Relaxed structures: Ge/Si on Si0.5625Ge0.4375(110)

Each layer is strained to the substrate's lattice, and an alloy is one quasirandom cell.

Bulk Ge, strained in its (110) plane (Ge4), relaxed in r2SCAN+rVV10:
{"group": "Imma", "cell": {"a": 3.908, "b": 4.04, "c": 5.527}, "sites": [["Ge", "4e", 0, 0.25, 0.8774]]}

Bulk Si, strained in its (110) plane (Si4), relaxed in r2SCAN+rVV10:
{"group": "Imma", "cell": {"a": 3.81, "b": 3.908, "c": 5.527}, "sites": [["Si", "4e", 0, 0.25, 0.1235]]}

A superlattice of the two layers (Ge16Si16), relaxed in r2SCAN:
32
Lattice="3.9082 0 0 0 5.527 0 0 0 31.402" pbc="T T T"
Ge 0 0.027 0.977
Ge 1.954 4.118 0.977
Ge 0 1.364 3.017
Ge 1.954 2.781 3.017
Ge 0 0.015 5.044
Ge 1.954 4.13 5.044
Ge 0 1.367 7.069
Ge 1.954 2.778 7.069
Ge 0 0.015 9.094
Ge 1.954 4.131 9.094
Ge 0 1.367 11.119
Ge 1.954 2.779 11.119
Ge 0 0.018 13.145
Ge 1.954 4.128 13.145
Ge 0 1.355 15.184
Ge 1.954 2.79 15.184
Si 1.954 4.168 17.144
Si 0 5.504 17.144
Si 0 1.394 19.026
Si 1.954 2.751 19.026
Si 1.954 4.155 20.926
Si 0 5.518 20.926
Si 0 1.39 22.829
Si 1.954 2.755 22.829
Si 1.954 4.154 24.733
Si 0 5.518 24.733
Si 0 1.391 26.636
Si 1.954 2.754 26.636
Si 1.954 4.158 28.536
Si 0 5.515 28.536
Si 0 1.405 30.419
Si 1.954 2.74 30.419
